Relaxed structures: Fm-3m Li3Sb(110) on Fm-3m RbI(110)

4 cells of Li3Sb(110) on 3 of RbI(110), with [1-10] along [1-1-2]; the film is strained by −2.9% and −2.9% in the plane and +0.3% along its normal. The learned potential PET-MAD placed the film on the substrate, for up to three pairs of terminations. DFT then relaxed up to 6 Å on each side of the interface, with the rest of the substrate held and the rest of the film rigid, and the same atoms of each slab alone.

The interface (21 I, 120 Li, 21 Rb and 40 Sb atoms), relaxed in r2SCAN+rVV10:
202
Lattice="5.1726 7.3152 0 -10.3452 7.3152 0 0 0 53.76" pbc="T T F"
I -5.172 3.662 6.893
I 0.001 3.662 6.893
I -5.172 10.977 6.893
Rb 0.002 0 6.969
Rb -5.171 7.315 6.969
Rb 0.002 7.315 6.969
Rb -2.583 3.661 9.419
Rb 2.589 3.661 9.419
I -7.76 7.319 9.409
I -2.588 7.319 9.409
I 2.585 7.319 9.409
Rb -2.583 10.976 9.419
Rb 0 0 12.04
I -5.173 3.658 12.04
I 0 3.658 12.04
Rb -5.173 7.315 12.04
Rb 0 7.315 12.04
I -5.173 10.973 12.04
Rb -2.586 3.658 14.626
Rb 2.586 3.658 14.626
I -7.759 7.315 14.626
I -2.586 7.315 14.626
I 2.586 7.315 14.626
Rb -2.586 10.973 14.626
Rb 0 0 17.212
I -5.173 3.658 17.212
I 0 3.658 17.212
Rb -5.173 7.315 17.212
Rb 0 7.315 17.212
I -5.173 10.973 17.212
Rb -2.561 10.946 19.587
Rb -2.591 3.627 19.743
I -2.61 7.231 19.791
Rb 2.558 3.686 19.871
I -7.839 7.323 19.869
I 2.606 7.343 19.93
I -4.994 10.589 21.96
I -0.089 11.034 22.051
Rb -5.28 7.19 22.562
Rb -0.328 7.504 22.572
Rb -5.052 14.067 22.638
I 1.759 4.881 23.649
Li -6.337 10.786 24.329
Li -4.043 3.484 24.411
Sb -2.252 5.005 25.769
Sb -7.098 8.542 25.802
Li 0.295 5.925 25.923
Li 1.205 3.246 25.98
Sb 0.491 8.642 25.955
Sb -4.638 12.254 25.976
Li -2.073 2.244 26.108
Li -7.376 5.93 26.12
Li 3.112 6.247 26.111
Li -1.943 7.596 26.134
Li -4.583 9.534 26.119
Li -9.603 7.592 26.203
Li -1.8 10.465 26.349
Li -4.633 6.558 26.4
Li -4.033 3.603 27.262
Li -6.455 10.776 27.434
Li -0.931 3.979 28.23
Sb -0.696 1.245 28.281
Sb 1.722 4.973 28.276
Li 1.843 7.85 28.293
Sb -3.287 8.554 28.305
Sb -6.039 5.002 28.37
Li -3.291 5.814 28.444
Li -5.971 7.856 28.35
Li -8.515 9.476 28.409
Li -3.53 11.289 28.367
Li -5.931 13.161 28.417
Li -0.682 6.771 28.486
Li -0.701 9.487 28.466
Li -8.526 6.686 28.553
Li -2.073 2.201 30.679
Li 0.513 3.115 30.679
Li -4.66 4.029 30.679
Sb -2.073 4.944 30.679
Li -7.246 5.858 30.679
Li 0.513 5.858 30.679
Li -4.66 6.773 30.679
Li 3.099 6.773 30.679
Li -9.832 7.687 30.679
Li -2.073 7.687 30.679
Sb -7.246 8.601 30.679
Sb 0.513 8.601 30.679
Li -4.66 9.516 30.679
Li -2.073 10.43 30.679
Li -7.246 11.345 30.679
Sb -4.66 12.259 30.679
Sb -0.78 1.286 32.994
Li -3.366 3.115 32.994
Li -0.78 4.029 32.994
Sb -5.953 4.944 32.994
Sb 1.806 4.944 32.994
Li -3.366 5.858 32.994
Li -8.539 6.773 32.994
Li -0.78 6.773 32.994
Li -5.953 7.687 32.994
Li 1.806 7.687 32.994
Sb -3.366 8.601 32.994
Li -8.539 9.516 32.994
Li -0.78 9.516 32.994
Li -5.953 10.43 32.994
Li -3.366 11.345 32.994
Li -5.953 13.174 32.994
Li -2.073 2.201 35.309
Li 0.513 3.115 35.309
Li -4.66 4.029 35.309
Sb -2.073 4.944 35.309
Li -7.246 5.858 35.309
Li 0.513 5.858 35.309
Li -4.66 6.773 35.309
Li 3.099 6.773 35.309
Li -9.832 7.687 35.309
Li -2.073 7.687 35.309
Sb -7.246 8.601 35.309
Sb 0.513 8.601 35.309
Li -4.66 9.516 35.309
Li -2.073 10.43 35.309
Li -7.246 11.345 35.309
Sb -4.66 12.259 35.309
Sb -0.78 1.286 37.625
Li -3.366 3.115 37.625
Li -0.78 4.029 37.625
Sb -5.953 4.944 37.625
Sb 1.806 4.944 37.625
Li -3.366 5.858 37.625
Li -8.539 6.773 37.625
Li -0.78 6.773 37.625
Li -5.953 7.687 37.625
Li 1.806 7.687 37.625
Sb -3.366 8.601 37.625
Li -8.539 9.516 37.625
Li -0.78 9.516 37.625
Li -5.953 10.43 37.625
Li -3.366 11.345 37.625
Li -5.953 13.174 37.625
Li -2.073 2.201 39.94
Li 0.513 3.115 39.94
Li -4.66 4.029 39.94
Sb -2.073 4.944 39.94
Li -7.246 5.858 39.94
Li 0.513 5.858 39.94
Li -4.66 6.773 39.94
Li 3.099 6.773 39.94
Li -9.832 7.687 39.94
Li -2.073 7.687 39.94
Sb -7.246 8.601 39.94
Sb 0.513 8.601 39.94
Li -4.66 9.516 39.94
Li -2.073 10.43 39.94
Li -7.246 11.345 39.94
Sb -4.66 12.259 39.94
Sb -0.78 1.286 42.255
Li -3.366 3.115 42.255
Li -0.78 4.029 42.255
Sb -5.953 4.944 42.255
Sb 1.806 4.944 42.255
Li -3.366 5.858 42.255
Li -8.539 6.773 42.255
Li -0.78 6.773 42.255
Li -5.953 7.687 42.255
Li 1.806 7.687 42.255
Sb -3.366 8.601 42.255
Li -8.539 9.516 42.255
Li -0.78 9.516 42.255
Li -5.953 10.43 42.255
Li -3.366 11.345 42.255
Li -5.953 13.174 42.255
Li -2.03 2.166 44.523
Li -4.707 4.058 44.524
Li -7.203 5.823 44.523
Li 0.556 5.823 44.523
Li -9.879 7.715 44.524
Li -2.12 7.715 44.524
Li -4.617 9.481 44.523
Li -7.293 11.373 44.524
Li 0.51 3.112 44.566
Sb -2.077 4.941 44.63
Li -4.662 6.77 44.566
Li 3.097 6.77 44.566
Sb -7.25 8.599 44.63
Sb 0.509 8.599 44.63
Li -2.076 10.427 44.566
Sb -4.664 12.257 44.63
Li -3.368 3.111 46.559
Li -8.541 6.769 46.559
Li -0.782 6.769 46.559
Li -5.955 10.426 46.559
Sb -0.785 1.282 46.84
Sb -5.958 4.939 46.84
Sb 1.801 4.939 46.84
Sb -3.371 8.597 46.84
Li -0.633 3.921 46.901
Li -3.519 5.961 46.905
Li -5.806 7.579 46.901
Li 1.953 7.579 46.901
Li -8.692 9.618 46.905
Li -0.933 9.618 46.905
Li -3.219 11.237 46.901
Li -6.106 13.276 46.905

The strained slab of Fm-3m Li3Sb(110) alone (120 Li and 40 Sb atoms), relaxed in r2SCAN+rVV10:
160
Lattice="5.1726 7.3152 0 -10.3452 7.3152 0 0 0 34.56" pbc="T T F"
Li -2.238 2.296 6.83
Li -4.526 3.913 6.835
Li -7.409 5.954 6.831
Li 0.346 5.953 6.832
Li -9.697 7.57 6.832
Li -1.937 7.573 6.843
Li -4.825 9.608 6.825
Li -7.11 11.23 6.838
Sb -2.091 4.933 6.925
Sb -7.263 8.591 6.924
Sb 0.498 8.59 6.924
Sb -4.674 12.246 6.923
Li 0.501 3.106 7.227
Li -4.672 6.759 7.227
Li 3.084 6.76 7.228
Li -2.09 10.419 7.227
Sb -0.794 1.276 9.13
Sb -5.968 4.934 9.13
Sb 1.791 4.935 9.131
Sb -3.383 8.593 9.131
Li -3.374 3.107 9.177
Li -0.842 4.052 9.244
Li -3.33 5.816 9.246
Li -8.55 6.765 9.178
Li -0.784 6.76 9.185
Li -6.016 7.71 9.243
Li 1.747 7.712 9.245
Li -8.502 9.473 9.246
Li -0.744 9.472 9.243
Li -5.956 10.417 9.178
Li -3.426 11.37 9.245
Li -5.916 13.128 9.244
Li -2.085 2.192 11.509
Li 0.501 3.106 11.509
Li -4.671 4.021 11.509
Sb -2.085 4.935 11.509
Li -7.257 5.849 11.509
Li 0.501 5.849 11.509
Li -4.671 6.764 11.509
Li 3.088 6.764 11.509
Li -9.844 7.678 11.509
Li -2.085 7.678 11.509
Sb -7.257 8.593 11.509
Sb 0.501 8.593 11.509
Li -4.671 9.507 11.509
Li -2.085 10.421 11.509
Li -7.257 11.336 11.509
Sb -4.671 12.25 11.509
Sb -0.792 1.278 13.825
Li -3.378 3.106 13.825
Li -0.792 4.021 13.825
Sb -5.964 4.935 13.825
Sb 1.795 4.935 13.825
Li -3.378 5.849 13.825
Li -8.551 6.764 13.825
Li -0.792 6.764 13.825
Li -5.964 7.678 13.825
Li 1.795 7.678 13.825
Sb -3.378 8.593 13.825
Li -8.551 9.507 13.825
Li -0.792 9.507 13.825
Li -5.964 10.421 13.825
Li -3.378 11.336 13.825
Li -5.964 13.165 13.825
Li -2.085 2.192 16.14
Li 0.501 3.106 16.14
Li -4.671 4.021 16.14
Sb -2.085 4.935 16.14
Li -7.257 5.849 16.14
Li 0.501 5.849 16.14
Li -4.671 6.764 16.14
Li 3.088 6.764 16.14
Li -9.844 7.678 16.14
Li -2.085 7.678 16.14
Sb -7.257 8.593 16.14
Sb 0.501 8.593 16.14
Li -4.671 9.507 16.14
Li -2.085 10.421 16.14
Li -7.257 11.336 16.14
Sb -4.671 12.25 16.14
Sb -0.792 1.278 18.455
Li -3.378 3.106 18.455
Li -0.792 4.021 18.455
Sb -5.964 4.935 18.455
Sb 1.795 4.935 18.455
Li -3.378 5.849 18.455
Li -8.551 6.764 18.455
Li -0.792 6.764 18.455
Li -5.964 7.678 18.455
Li 1.795 7.678 18.455
Sb -3.378 8.593 18.455
Li -8.551 9.507 18.455
Li -0.792 9.507 18.455
Li -5.964 10.421 18.455
Li -3.378 11.336 18.455
Li -5.964 13.165 18.455
Li -2.085 2.192 20.77
Li 0.501 3.106 20.77
Li -4.671 4.021 20.77
Sb -2.085 4.935 20.77
Li -7.257 5.849 20.77
Li 0.501 5.849 20.77
Li -4.671 6.764 20.77
Li 3.088 6.764 20.77
Li -9.844 7.678 20.77
Li -2.085 7.678 20.77
Sb -7.257 8.593 20.77
Sb 0.501 8.593 20.77
Li -4.671 9.507 20.77
Li -2.085 10.421 20.77
Li -7.257 11.336 20.77
Sb -4.671 12.25 20.77
Sb -0.792 1.278 23.085
Li -3.378 3.106 23.085
Li -0.792 4.021 23.085
Sb -5.964 4.935 23.085
Sb 1.795 4.935 23.085
Li -3.378 5.849 23.085
Li -8.551 6.764 23.085
Li -0.792 6.764 23.085
Li -5.964 7.678 23.085
Li 1.795 7.678 23.085
Sb -3.378 8.593 23.085
Li -8.551 9.507 23.085
Li -0.792 9.507 23.085
Li -5.964 10.421 23.085
Li -3.378 11.336 23.085
Li -5.964 13.165 23.085
Li -2.042 2.157 25.354
Li 0.499 3.103 25.396
Li -4.718 4.049 25.355
Li -7.215 5.815 25.354
Li 0.544 5.815 25.354
Li -4.674 6.761 25.396
Li 3.085 6.761 25.396
Li -9.891 7.706 25.355
Li -2.132 7.706 25.355
Li -4.628 9.472 25.354
Li -2.087 10.418 25.396
Li -7.304 11.364 25.355
Sb -2.089 4.933 25.46
Sb -7.261 8.59 25.46
Sb 0.497 8.59 25.46
Sb -4.675 12.248 25.46
Li -3.38 3.102 27.389
Li -8.552 6.76 27.389
Li -0.794 6.76 27.389
Li -5.966 10.417 27.389
Sb -0.797 1.273 27.671
Li -0.644 3.913 27.731
Sb -5.969 4.931 27.671
Sb 1.79 4.931 27.671
Li -3.531 5.952 27.735
Li -5.817 7.57 27.731
Li 1.942 7.57 27.731
Sb -3.383 8.588 27.671
Li -8.703 9.609 27.735
Li -0.945 9.609 27.735
Li -3.231 11.228 27.731
Li -6.117 13.267 27.735
